Relaxed point defects in Zr3WN6 (Cmc21)

Each is one defect in a periodic cell, named by the atoms that it adds and removes. Nearby atoms may have rearranged, and its site needn't be the most stable one. Unless it was free, the lattice is the bulk crystal's, which may come from another functional.

One N vacancy (N47W8Zr24, charge +1), loosely relaxed in r2SCAN:
79
Lattice="-8.5917 0 5.3206 -8.5917 0 -5.3206 0 -10.9338 0" pbc="T T T"
W -8.589 -3.241 -4.869
N -8.603 -7.789 -4.111
N -8.556 -4.97 -4.123
N -10.023 -2.543 -3.952
N -7.223 -2.388 -3.954
N -9.878 -10.748 -3.822
Zr -12.894 -6.506 -2.648
Zr -4.292 -6.512 -2.638
Zr -8.653 -1.114 -2.576
Zr -11.199 -9.888 -2.38
Zr -10.262 -4.435 -2.369
Zr -6.904 -4.421 -2.363
Zr -5.927 -9.856 -2.345
W -8.585 -7.659 -2.221
W -12.877 -2.204 -2.229
W -4.302 -2.177 -2.217
N -12.89 -8.62 -1.455
N -4.292 -8.603 -1.461
N -8.589 -5.934 -1.462
N -12.874 -0.486 -1.475
N -4.288 -0.439 -1.468
N -8.611 -3.132 -1.438
N -9.985 -8.427 -1.306
N -7.178 -8.41 -1.304
N -11.481 -2.965 -1.31
N -14.297 -2.915 -1.277
N -5.708 -2.93 -1.299
N -2.904 -2.935 -1.298
N -7.197 -0.174 -1.279
N -14.279 -5.656 -1.177
N -11.496 -5.685 -1.181
N -5.684 -5.663 -1.177
N -2.914 -5.664 -1.177
N -9.992 -0.211 -1.163
Zr -8.589 -9.884 -0.002
Zr -0.089 -9.829 -0.044
Zr -12.87 -4.444 0.024
Zr -4.299 -4.423 0.015
Zr -14.485 -1.112 0.236
Zr -15.512 -6.505 0.288
Zr -10.28 -6.545 0.286
Zr -6.915 -6.518 0.288
Zr -1.682 -6.503 0.293
Zr -11.201 -1.06 0.311
Zr -5.962 -1.069 0.271
Zr -2.61 -1.058 0.294
W -12.915 -8.774 0.434
W -4.29 -8.751 0.439
W -8.596 -3.284 0.457
N -12.952 -10.52 1.164
N -4.245 -10.481 1.194
N -8.595 -7.801 1.196
N -8.586 -5.002 1.212
N -12.862 -2.374 1.218
N -4.316 -2.322 1.197
N -14.335 -8.032 1.344
N -11.507 -8.027 1.353
N -5.692 -7.997 1.361
N -2.89 -7.993 1.357
N -9.986 -2.508 1.39
N -7.194 -2.516 1.355
N -7.189 -10.757 1.493
N -9.964 -10.731 1.485
N -14.271 -5.274 1.487
N -11.488 -5.292 1.486
N -5.692 -5.26 1.486
N -2.909 -5.267 1.483
Zr -8.605 -1.04 2.671
Zr -11.23 -9.879 2.944
Zr -5.983 -9.858 2.964
Zr -10.274 -4.406 2.957
Zr -6.918 -4.409 2.958
W -8.606 -7.627 3.083
N -8.606 -5.914 3.862
N -8.595 -3.114 3.879
N -9.988 -8.425 4.026
N -7.2 -8.369 3.978
N -9.994 -0.181 4.146
N -7.201 -0.108 4.287

One N vacancy (N47W8Zr24, charge -1), loosely relaxed in r2SCAN:
79
Lattice="-8.5917 0 5.3206 -8.5917 0 -5.3206 0 -10.9338 0" pbc="T T T"
W -8.587 -3.23 -4.866
N -8.605 -7.791 -4.112
N -8.535 -4.976 -4.119
N -7.235 -2.357 -3.968
N -10.026 -2.542 -3.945
N -9.897 -10.745 -3.82
Zr -12.897 -6.5 -2.65
Zr -4.286 -6.524 -2.646
Zr -8.669 -1.1 -2.585
Zr -11.238 -9.902 -2.359
Zr -10.258 -4.424 -2.362
Zr -6.912 -4.436 -2.358
Zr -5.899 -9.899 -2.34
W -8.576 -7.679 -2.216
W -12.879 -2.184 -2.226
W -4.299 -2.185 -2.214
N -4.283 -8.572 -1.451
N -8.584 -5.943 -1.459
N -12.874 -0.422 -1.528
N -4.296 -0.42 -1.469
N -12.89 -8.568 -1.442
N -8.611 -3.14 -1.441
N -9.985 -8.436 -1.305
N -7.17 -8.43 -1.305
N -5.703 -2.953 -1.299
N -2.903 -2.952 -1.293
N -14.302 -2.892 -1.283
N -11.488 -2.949 -1.306
N -7.184 -0.209 -1.282
N -11.489 -5.674 -1.184
N -5.687 -5.68 -1.176
N -2.914 -5.678 -1.18
N -14.281 -5.638 -1.178
N -9.978 -0.218 -1.157
Zr -8.598 -9.908 -0.008
Zr -0.088 -9.855 -0.047
Zr -12.87 -4.439 0.026
Zr -4.302 -4.429 0.003
Zr -15.519 -6.505 0.299
Zr -10.267 -6.544 0.29
Zr -6.923 -6.519 0.297
Zr -1.671 -6.499 0.297
Zr -14.446 -1.074 0.251
Zr -11.279 -1.015 0.322
Zr -5.952 -1.044 0.283
Zr -2.625 -1.035 0.297
W -12.91 -8.78 0.433
W -4.288 -8.742 0.438
W -8.602 -3.27 0.458
N -12.934 -10.57 1.144
N -4.248 -10.488 1.169
N -8.594 -7.803 1.197
N -8.603 -5.002 1.2
N -12.875 -2.433 1.237
N -4.314 -2.34 1.21
N -14.324 -8.031 1.341
N -11.507 -8.028 1.353
N -5.688 -7.984 1.362
N -2.89 -7.984 1.364
N -9.989 -2.49 1.373
N -7.192 -2.513 1.358
N -7.173 -10.752 1.489
N -9.936 -10.706 1.488
N -14.262 -5.278 1.486
N -11.487 -5.298 1.482
N -5.696 -5.254 1.481
N -2.905 -5.26 1.477
Zr -8.594 -1.021 2.66
Zr -11.268 -9.925 2.936
Zr -5.945 -9.884 2.985
Zr -10.268 -4.41 2.959
Zr -6.924 -4.397 2.967
W -8.604 -7.636 3.09
N -8.611 -5.905 3.86
N -8.595 -3.109 3.878
N -9.98 -8.445 4.02
N -7.192 -8.368 3.981
N -10.004 -0.206 4.15
N -7.228 -0.115 4.272

One N vacancy (N47W8Zr24, charge +2, atomic moments summing to 0.5 μB), loosely relaxed in r2SCAN:
79
Lattice="-8.5917 0 5.3206 -8.5917 0 -5.3206 0 -10.9338 0" pbc="T T T"
W -8.583 -3.23 -4.861
N -8.602 -7.795 -4.109
N -8.533 -4.96 -4.112
N -7.236 -2.326 -3.956
N -10.027 -2.553 -3.949
N -9.851 -10.755 -3.829
Zr -12.893 -6.503 -2.64
Zr -4.288 -6.509 -2.635
Zr -8.696 -1.152 -2.51
Zr -11.191 -9.877 -2.395
Zr -10.257 -4.443 -2.363
Zr -6.896 -4.436 -2.352
Zr -5.884 -9.797 -2.337
W -8.587 -7.653 -2.217
W -12.863 -2.207 -2.245
W -4.298 -2.185 -2.22
N -12.89 -8.629 -1.458
N -4.303 -8.611 -1.458
N -8.591 -5.934 -1.452
N -12.866 -0.497 -1.497
N -4.291 -0.457 -1.469
N -8.607 -3.139 -1.428
N -9.983 -8.428 -1.303
N -7.179 -8.403 -1.295
N -11.47 -2.962 -1.313
N -14.292 -2.911 -1.289
N -5.707 -2.935 -1.302
N -2.899 -2.933 -1.294
N -7.197 -0.169 -1.328
N -14.278 -5.65 -1.171
N -11.496 -5.686 -1.175
N -5.687 -5.673 -1.169
N -2.917 -5.666 -1.171
N -10.007 -0.201 -1.158
Zr -0.129 -9.797 -0.071
Zr -8.589 -9.884 -0.001
Zr -12.864 -4.449 0.033
Zr -4.3 -4.425 0.02
Zr -14.474 -1.187 0.159
Zr -15.516 -6.498 0.287
Zr -10.282 -6.549 0.288
Zr -6.915 -6.524 0.3
Zr -1.68 -6.496 0.297
Zr -11.203 -1.084 0.311
Zr -5.968 -1.077 0.253
Zr -2.606 -1.067 0.285
W -12.928 -8.781 0.43
W -4.28 -8.748 0.451
W -8.594 -3.292 0.467
N -12.986 -10.516 1.172
N -4.238 -10.47 1.192
N -8.596 -7.808 1.197
N -8.582 -5.005 1.226
N -12.859 -2.377 1.211
N -4.315 -2.315 1.181
N -11.521 -8.029 1.347
N -14.348 -8.043 1.352
N -5.689 -8.004 1.368
N -2.878 -7.992 1.36
N -9.98 -2.512 1.402
N -7.188 -2.522 1.354
N -7.188 -10.765 1.479
N -9.98 -10.739 1.479
N -14.266 -5.274 1.495
N -11.484 -5.293 1.492
N -5.688 -5.264 1.494
N -2.905 -5.264 1.487
Zr -8.609 -1.041 2.666
Zr -11.216 -9.873 2.935
Zr -5.984 -9.849 2.958
Zr -10.273 -4.408 2.962
Zr -6.921 -4.416 2.957
W -8.611 -7.612 3.08
N -8.611 -5.903 3.874
N -8.593 -3.099 3.893
N -10.002 -8.414 4.016
N -7.203 -8.352 3.968
N -10 -0.182 4.132
N -7.2 -0.08 4.307

One Zr vacancy (N48W8Zr23, charge -4), loosely relaxed in r2SCAN:
79
Lattice="-8.5917 0 5.3206 -8.5917 0 -5.3206 0 -10.9338 0" pbc="T T T"
W -8.608 -3.268 -4.865
N -8.745 -7.934 -4.058
N -8.735 -4.933 -4.074
N -10.001 -2.458 -3.964
N -7.189 -2.522 -3.946
N -10.013 -10.717 -3.848
N -7.213 -10.736 -3.849
Zr -8.608 -1.027 -2.656
Zr -12.927 -6.485 -2.597
Zr -6.881 -4.499 -2.462
Zr -5.954 -9.857 -2.39
Zr -11.206 -9.826 -2.356
Zr -10.253 -4.422 -2.395
W -8.568 -7.681 -2.244
W -12.891 -2.173 -2.208
W -4.321 -2.241 -2.214
N -12.936 -8.595 -1.45
N -8.576 -5.94 -1.523
N -4.303 -0.514 -1.467
N -12.865 -0.449 -1.45
N -4.277 -8.669 -1.418
N -8.613 -3.099 -1.447
N -7.181 -8.458 -1.281
N -9.985 -8.407 -1.284
N -5.727 -2.982 -1.279
N -2.907 -2.977 -1.304
N -14.3 -2.898 -1.282
N -11.482 -2.935 -1.314
N -11.429 -5.685 -1.199
N -5.688 -5.744 -1.168
N -2.903 -5.688 -1.172
N -14.164 -5.586 -1.189
N -9.982 -0.182 -1.187
N -7.205 -0.219 -1.193
Zr -8.573 -9.889 0
Zr -4.305 -4.476 0.014
Zr -12.877 -4.433 -0.005
Zr -10.236 -6.521 0.268
Zr -6.932 -6.505 0.289
Zr -1.583 -6.497 0.299
Zr -14.566 -1.061 0.303
Zr -5.984 -1.068 0.278
Zr -11.208 -1.035 0.299
Zr -2.634 -1.032 0.295
W -8.577 -3.266 0.426
W -12.938 -8.698 0.49
W -4.305 -8.73 0.465
N -8.578 -5.017 1.084
N -4.301 -10.465 1.196
N -12.883 -10.445 1.213
N -8.6 -7.819 1.202
N -12.869 -2.272 1.2
N -4.297 -2.32 1.218
N -11.493 -7.955 1.363
N -5.723 -7.975 1.367
N -2.907 -7.959 1.357
N -9.986 -2.509 1.352
N -7.187 -2.499 1.359
N -9.976 -10.718 1.479
N -7.199 -10.737 1.467
N -14.265 -8.015 1.498
N -11.416 -5.26 1.46
N -5.72 -5.253 1.478
N -2.923 -5.255 1.472
N -14.067 -5.053 1.597
Zr -12.893 -6.472 2.624
Zr -8.576 -1.049 2.667
Zr -10.248 -4.455 2.941
Zr -11.214 -9.872 2.958
Zr -5.977 -9.868 2.963
W -8.615 -7.658 3.097
Zr -6.883 -4.504 3.077
N -8.688 -5.892 3.704
N -7.256 -8.521 3.929
N -8.589 -3.134 3.881
N -10.023 -8.411 4.034
N -9.984 -0.206 4.133
N -7.192 -0.243 4.134
Zr -8.589 -9.864 5.315

One Zr vacancy (N48W8Zr23, charge -3, atomic moments summing to 0.7 μB), loosely relaxed in r2SCAN:
79
Lattice="-8.5917 0 5.3206 -8.5917 0 -5.3206 0 -10.9338 0" pbc="T T T"
W -8.613 -3.266 -4.87
N -8.74 -7.934 -4.053
N -8.735 -4.929 -4.069
N -10.001 -2.458 -3.964
N -7.189 -2.537 -3.947
N -10.008 -10.714 -3.841
N -7.209 -10.743 -3.845
Zr -8.607 -1.026 -2.653
Zr -12.9 -6.504 -2.599
Zr -5.955 -9.858 -2.386
Zr -11.201 -9.824 -2.356
Zr -6.943 -4.482 -2.445
Zr -10.259 -4.413 -2.402
W -8.563 -7.675 -2.241
W -12.894 -2.168 -2.216
W -4.31 -2.22 -2.207
N -8.571 -5.927 -1.525
N -8.607 -3.108 -1.454
N -4.304 -0.498 -1.45
N -12.929 -8.584 -1.446
N -4.272 -8.65 -1.42
N -12.866 -0.448 -1.449
N -9.981 -8.394 -1.277
N -7.173 -8.447 -1.278
N -5.724 -2.991 -1.319
N -2.908 -2.977 -1.293
N -14.3 -2.903 -1.292
N -11.48 -2.926 -1.322
N -11.428 -5.682 -1.201
N -5.693 -5.71 -1.205
N -2.909 -5.696 -1.17
N -14.174 -5.589 -1.158
N -9.98 -0.179 -1.18
N -7.206 -0.216 -1.189
Zr -17.173 -9.863 -0.002
Zr -8.571 -9.885 0.007
Zr -4.286 -4.468 0.011
Zr -12.839 -4.415 -0.029
Zr -10.239 -6.529 0.274
Zr -6.923 -6.504 0.287
Zr -1.574 -6.508 0.299
Zr -14.569 -1.066 0.303
Zr -5.987 -1.059 0.285
Zr -11.207 -1.029 0.297
Zr -2.632 -1.024 0.3
W -8.585 -3.266 0.427
W -12.935 -8.715 0.488
W -4.298 -8.73 0.464
N -8.588 -5.014 1.092
N -12.882 -10.461 1.217
N -4.301 -10.459 1.205
N -8.591 -7.804 1.2
N -12.871 -2.304 1.215
N -4.299 -2.319 1.211
N -9.997 -2.513 1.349
N -11.49 -7.968 1.361
N -5.712 -7.964 1.36
N -2.906 -7.957 1.369
N -7.19 -2.504 1.355
N -9.974 -10.718 1.485
N -7.197 -10.734 1.472
N -14.259 -8.018 1.492
N -11.456 -5.272 1.472
N -2.925 -5.264 1.469
N -5.72 -5.248 1.502
N -14.123 -5.124 1.5
Zr -12.878 -6.525 2.633
Zr -8.578 -1.048 2.671
Zr -10.259 -4.454 2.945
Zr -11.207 -9.873 2.964
Zr -5.975 -9.872 2.966
W -8.606 -7.652 3.1
Zr -6.907 -4.491 3.072
N -8.685 -5.886 3.715
N -7.25 -8.519 3.928
N -8.596 -3.134 3.872
N -10.016 -8.402 4.034
N -9.979 -0.203 4.138
N -7.189 -0.246 4.137

One W vacancy (N48W7Zr24, charge -6), loosely relaxed in r2SCAN:
79
Lattice="-8.5917 0 5.3206 -8.5917 0 -5.3206 0 -10.9338 0" pbc="T T T"
Zr -8.591 -9.827 -5.297
W -8.592 -3.278 -4.858
N -8.592 -7.829 -4.382
N -8.592 -4.992 -4.014
N -9.994 -2.473 -3.997
N -7.189 -2.474 -3.996
N -10.007 -10.657 -3.866
N -7.175 -10.658 -3.865
Zr -8.592 -0.975 -2.672
Zr -11.021 -9.55 -2.268
Zr -6.151 -9.562 -2.266
Zr -10.212 -4.429 -2.296
Zr -6.97 -4.43 -2.296
W -12.908 -2.223 -2.237
W -4.277 -2.222 -2.237
N -12.899 -8.631 -1.455
N -4.275 -8.629 -1.456
N -8.592 -2.962 -1.524
N -12.963 -0.512 -1.498
N -4.227 -0.509 -1.5
N -14.299 -3.012 -1.337
N -2.885 -3.01 -1.338
N -11.477 -2.945 -1.321
N -5.706 -2.947 -1.321
N -14.293 -5.738 -1.156
N -11.515 -5.69 -1.185
N -5.666 -5.692 -1.185
N -2.888 -5.737 -1.156
N -9.974 -0.17 -1.227
N -7.212 -0.175 -1.226
N -10.035 -8.367 -1.037
N -7.128 -8.375 -1.027
N -8.59 -5.399 -0.986
Zr -8.59 -9.729 -0.1
Zr -12.922 -4.475 0.034
Zr -4.26 -4.475 0.033
Zr -10.194 -6.596 0.17
Zr -6.984 -6.598 0.173
Zr -11.158 -1.076 0.21
Zr -6.025 -1.077 0.211
Zr -14.565 -0.983 0.303
Zr -2.619 -0.982 0.304
W -12.832 -8.737 0.444
W -4.354 -8.735 0.442
Zr -15.605 -6.593 0.382
Zr -1.576 -6.591 0.38
W -8.591 -3.475 0.366
N -12.775 -10.486 1.075
N -4.409 -10.484 1.071
N -9.971 -2.617 1.248
N -7.212 -2.617 1.249
N -12.886 -2.334 1.187
N -4.298 -2.333 1.187
N -8.591 -7.85 1.273
N -14.267 -8.004 1.358
N -11.495 -7.961 1.434
N -5.687 -7.958 1.441
N -2.918 -8.003 1.354
N -9.979 -10.803 1.467
N -7.201 -10.803 1.468
N -14.299 -5.252 1.508
N -11.521 -5.271 1.476
N -5.661 -5.269 1.476
N -2.884 -5.251 1.508
N -8.592 -5.054 1.509
Zr -8.591 -1.085 2.609
Zr -12.868 -6.494 2.665
Zr -4.314 -6.492 2.665
Zr -11.226 -9.95 2.914
Zr -5.955 -9.95 2.915
Zr -10.242 -4.514 2.953
Zr -6.941 -4.515 2.954
W -8.589 -7.655 3.123
N -10.013 -8.469 3.933
N -7.166 -8.469 3.936
N -8.592 -3.142 3.902
N -8.59 -5.939 3.975
N -9.98 -0.245 4.117
N -7.205 -0.244 4.118

One W vacancy (N48W7Zr24, charge -5, atomic moments summing to 0.7 μB), loosely relaxed in r2SCAN:
79
Lattice="-8.5917 0 5.3206 -8.5917 0 -5.3206 0 -10.9338 0" pbc="T T T"
Zr -8.591 -9.851 -5.314
W -8.592 -3.28 -4.855
N -8.592 -7.849 -4.384
N -8.592 -4.992 -4.016
N -9.993 -2.481 -3.985
N -7.192 -2.483 -3.985
N -9.999 -10.67 -3.866
N -7.182 -10.672 -3.866
Zr -12.883 -6.498 -2.653
Zr -4.3 -6.5 -2.653
Zr -8.592 -0.972 -2.662
Zr -10.892 -9.46 -2.324
Zr -6.275 -9.478 -2.321
Zr -10.213 -4.409 -2.301
Zr -6.97 -4.409 -2.302
W -12.923 -2.241 -2.233
W -4.263 -2.239 -2.234
N -12.787 -8.644 -1.474
N -4.387 -8.641 -1.473
N -8.593 -2.923 -1.519
N -13.011 -0.551 -1.476
N -4.181 -0.546 -1.48
N -14.299 -3.047 -1.315
N -2.886 -3.043 -1.316
N -11.477 -2.935 -1.317
N -5.707 -2.936 -1.317
N -11.504 -5.691 -1.18
N -5.677 -5.69 -1.181
N -9.977 -0.112 -1.212
N -7.208 -0.119 -1.211
N -9.842 -8.281 -1.096
N -7.322 -8.289 -1.092
N -14.288 -5.763 -1.149
N -2.894 -5.76 -1.149
N -8.59 -5.352 -0.991
Zr -8.589 -9.782 -0.029
Zr -12.924 -4.482 0.032
Zr -4.259 -4.481 0.032
Zr -10.165 -6.501 0.224
Zr -7.014 -6.504 0.222
Zr -11.176 -1.075 0.195
Zr -6.007 -1.077 0.198
Zr -14.558 -1.011 0.298
Zr -2.626 -1.008 0.299
W -12.837 -8.759 0.427
W -4.343 -8.758 0.428
Zr -15.601 -6.593 0.387
Zr -1.58 -6.589 0.386
W -8.592 -3.446 0.362
N -12.781 -10.502 1.067
N -4.402 -10.502 1.064
N -12.878 -2.344 1.189
N -4.307 -2.343 1.189
N -14.259 -7.983 1.346
N -2.922 -7.98 1.345
N -8.589 -7.817 1.308
N -9.975 -2.608 1.251
N -7.209 -2.608 1.254
N -11.473 -8.005 1.372
N -5.706 -8.004 1.375
N -9.986 -10.81 1.478
N -7.194 -10.809 1.479
N -11.512 -5.289 1.489
N -5.672 -5.288 1.488
N -14.296 -5.247 1.514
N -2.888 -5.245 1.515
N -8.593 -5.061 1.479
Zr -8.591 -1.101 2.627
Zr -11.24 -9.974 2.909
Zr -5.941 -9.974 2.911
Zr -10.239 -4.528 2.976
Zr -6.945 -4.53 2.977
W -8.589 -7.679 3.153
N -10.039 -8.489 3.935
N -7.139 -8.488 3.938
N -8.592 -3.159 3.899
N -8.591 -5.949 3.966
N -9.978 -0.262 4.121
N -7.207 -0.262 4.121

One interstitial N atom (N49W8Zr24, charge +3), loosely relaxed in r2SCAN:
81
Lattice="-8.5917 0 5.3206 -8.5917 0 -5.3206 0 -10.9338 0" pbc="T T T"
W -8.614 -3.342 -4.911
N -8.594 -7.854 -4.083
N -8.607 -5.059 -4.143
N -10.028 -2.573 -3.966
N -7.188 -2.633 -4.047
N -10.037 -10.769 -3.859
N -7.235 -10.891 -3.681
N -6.599 -0.636 -2.691
Zr -12.891 -6.502 -2.64
Zr -8.945 -1.196 -2.622
Zr -11.245 -9.855 -2.386
Zr -5.773 -9.46 -2.38
Zr -10.267 -4.467 -2.379
Zr -6.9 -4.431 -2.38
W -8.592 -7.685 -2.205
W -12.859 -2.196 -2.22
W -4.319 -2.13 -2.222
N -12.903 -8.627 -1.46
N -8.565 -5.957 -1.474
N -8.609 -3.155 -1.45
N -7.105 -0.455 -1.456
N -4.216 -8.519 -1.438
N -12.876 -0.494 -1.442
N -4.219 -0.428 -1.374
N -10.013 -8.396 -1.306
N -14.266 -2.935 -1.28
N -11.44 -2.93 -1.321
N -5.686 -2.945 -1.282
N -2.909 -2.911 -1.35
N -7.201 -8.504 -1.248
N -14.281 -5.671 -1.169
N -11.5 -5.671 -1.173
N -5.672 -5.683 -1.173
N -2.878 -5.633 -1.176
N -9.982 -0.159 -1.159
Zr -0.071 -9.883 -0.03
Zr -12.882 -4.439 0.024
Zr -4.287 -4.419 0.005
Zr -8.685 -9.82 0.128
Zr -14.503 -1.183 0.237
Zr -2.632 -1.082 0.24
Zr -15.515 -6.516 0.282
Zr -10.251 -6.493 0.284
Zr -6.891 -6.496 0.308
Zr -1.679 -6.529 0.29
Zr -11.208 -1.091 0.296
Zr -5.887 -1.135 0.323
W -12.846 -8.748 0.422
W -8.566 -3.295 0.444
W -4.292 -8.749 0.482
N -12.852 -10.448 1.188
N -8.603 -7.833 1.215
N -8.573 -5.017 1.196
N -12.85 -2.336 1.2
N -4.285 -2.332 1.2
N -4.321 -10.458 1.255
N -11.461 -7.976 1.337
N -7.199 -10.752 1.363
N -14.285 -8.015 1.387
N -5.689 -7.979 1.376
N -2.892 -8.017 1.396
N -9.958 -2.523 1.354
N -7.161 -2.533 1.367
N -9.976 -10.752 1.497
N -14.266 -5.288 1.484
N -5.677 -5.25 1.489
N -2.914 -5.294 1.482
N -11.477 -5.249 1.476
Zr -12.83 -6.451 2.684
Zr -8.558 -1.068 2.667
Zr -5.984 -9.872 2.938
Zr -10.262 -4.384 2.937
Zr -11.161 -9.901 2.972
Zr -6.905 -4.42 2.956
W -8.594 -7.655 3.112
N -8.58 -3.136 3.849
N -8.586 -5.943 3.864
N -7.19 -8.401 4.014
N -9.972 -8.45 4.069
N -9.935 -0.219 4.131
N -7.183 -0.158 4.179

One interstitial N atom (N49W8Zr24, charge -3), loosely relaxed in r2SCAN:
81
Lattice="-8.5917 0 5.3206 -8.5917 0 -5.3206 0 -10.9338 0" pbc="T T T"
Zr -8.594 -9.899 -5.301
W -8.575 -3.241 -4.884
N -8.564 -7.757 -4.105
N -8.644 -4.952 -4.148
N -9.984 -2.477 -3.969
N -7.181 -2.496 -3.946
N -9.985 -10.702 -3.829
N -7.214 -10.743 -3.821
Zr -8.597 -1.029 -2.636
Zr -5.946 -9.877 -2.384
Zr -10.232 -4.378 -2.419
Zr -6.927 -4.425 -2.351
Zr -11.234 -9.881 -2.324
W -8.58 -7.662 -2.21
W -12.886 -2.21 -2.196
W -4.295 -2.207 -2.195
N -12.885 -8.723 -1.503
N -8.543 -5.932 -1.511
N -8.602 -3.114 -1.46
N -4.293 -8.627 -1.388
N -12.886 -0.496 -1.422
N -4.294 -0.491 -1.43
N -10.01 -8.409 -1.302
N -14.369 -5.625 -1.322
N -11.401 -5.627 -1.322
N -14.295 -2.956 -1.29
N -11.479 -2.958 -1.29
N -5.7 -2.969 -1.282
N -2.889 -2.969 -1.282
N -7.218 -8.446 -1.247
N -5.681 -5.71 -1.212
N -2.907 -5.71 -1.212
N -9.99 -0.207 -1.158
N -7.217 -0.223 -1.16
Zr -8.586 -9.9 0.019
Zr -12.886 -4.527 -0.021
Zr -4.294 -4.459 -0.028
N -12.888 -6.703 0.26
Zr -15.314 -6.627 0.3
Zr -10.454 -6.627 0.3
Zr -6.936 -6.499 0.279
Zr -1.652 -6.499 0.279
Zr -14.525 -1.018 0.325
Zr -11.248 -1.018 0.324
Zr -5.968 -1.028 0.308
Zr -2.621 -1.027 0.308
W -8.607 -3.241 0.436
W -4.294 -8.733 0.479
W -12.885 -8.555 0.468
N -12.888 -10.452 1.197
N -4.294 -10.468 1.22
N -8.615 -7.756 1.216
N -8.54 -4.953 1.171
N -12.886 -2.34 1.242
N -4.295 -2.318 1.227
N -5.704 -7.951 1.365
N -2.884 -7.952 1.364
N -5.683 -5.232 1.423
N -2.907 -5.233 1.423
N -10.002 -2.497 1.374
N -7.198 -2.478 1.352
N -9.967 -10.744 1.5
N -7.194 -10.703 1.492
N -14.369 -5.173 1.476
N -11.404 -5.175 1.475
N -14.403 -8.153 1.594
N -11.366 -8.155 1.59
Zr -12.887 -6.525 2.587
Zr -4.294 -6.473 2.645
Zr -8.584 -1.029 2.685
Zr -11.234 -9.876 2.937
Zr -6.949 -4.377 2.902
Zr -5.946 -9.882 2.997
Zr -10.254 -4.426 2.969
W -8.597 -7.661 3.111
N -8.635 -5.931 3.809
N -8.579 -3.114 3.86
N -7.168 -8.409 4.02
N -9.961 -8.445 4.071
N -9.964 -0.222 4.16
N -7.191 -0.207 4.162

One interstitial N atom (N49W8Zr24, charge +2, atomic moments summing to 0.7 μB), loosely relaxed in r2SCAN:
81
Lattice="-8.5917 0 5.3206 -8.5917 0 -5.3206 0 -10.9338 0" pbc="T T T"
W -8.63 -3.349 -4.925
N -8.619 -5.064 -4.155
N -8.583 -7.849 -4.094
N -7.19 -2.659 -4.08
N -10.02 -2.558 -3.961
N -10.04 -10.759 -3.852
N -7.247 -10.851 -3.691
N -6.611 -0.655 -2.668
Zr -12.895 -6.506 -2.647
Zr -8.87 -1.18 -2.649
Zr -11.234 -9.861 -2.374
Zr -5.795 -9.574 -2.366
Zr -10.273 -4.462 -2.379
Zr -6.903 -4.422 -2.384
W -8.586 -7.671 -2.211
W -12.865 -2.194 -2.211
W -4.329 -2.129 -2.215
N -8.583 -5.943 -1.48
N -8.609 -3.151 -1.463
N -12.899 -8.624 -1.447
N -4.226 -8.54 -1.429
N -2.92 -2.924 -1.35
N -12.874 -0.49 -1.424
N -4.205 -0.432 -1.367
N -7.091 -0.325 -1.38
N -9.993 -8.414 -1.299
N -7.181 -8.431 -1.261
N -14.277 -2.936 -1.287
N -11.457 -2.947 -1.311
N -5.702 -2.932 -1.277
N -14.281 -5.671 -1.176
N -11.502 -5.681 -1.179
N -5.675 -5.667 -1.181
N -2.883 -5.645 -1.18
N -9.972 -0.185 -1.168
Zr -0.045 -9.9 -0.002
Zr -12.886 -4.439 0.015
Zr -4.291 -4.417 0.003
Zr -8.642 -9.847 0.067
Zr -15.509 -6.527 0.283
Zr -10.258 -6.506 0.284
Zr -6.9 -6.504 0.292
Zr -1.68 -6.536 0.285
Zr -14.523 -1.17 0.272
Zr -11.206 -1.076 0.299
Zr -5.897 -1.114 0.32
Zr -2.631 -1.076 0.254
W -12.851 -8.749 0.438
W -8.574 -3.288 0.435
W -4.287 -8.75 0.482
N -12.851 -10.452 1.214
N -8.593 -7.83 1.209
N -8.583 -5.012 1.182
N -12.859 -2.336 1.207
N -4.285 -2.332 1.211
N -4.315 -10.46 1.261
N -9.966 -2.518 1.349
N -7.191 -10.751 1.39
N -14.278 -8.012 1.392
N -11.462 -7.978 1.35
N -5.687 -7.979 1.372
N -2.885 -8.013 1.397
N -7.17 -2.533 1.361
N -9.962 -10.735 1.483
N -14.272 -5.285 1.478
N -11.489 -5.257 1.47
N -5.681 -5.255 1.481
N -2.918 -5.291 1.477
Zr -12.85 -6.471 2.681
Zr -8.558 -1.061 2.666
Zr -5.972 -9.879 2.95
Zr -10.276 -4.393 2.93
Zr -6.907 -4.421 2.948
Zr -11.154 -9.898 2.973
W -8.588 -7.666 3.105
N -8.585 -5.949 3.845
N -8.592 -3.146 3.834
N -7.182 -8.408 4.016
N -9.965 -8.451 4.068
N -9.931 -0.224 4.135
N -7.178 -0.171 4.177
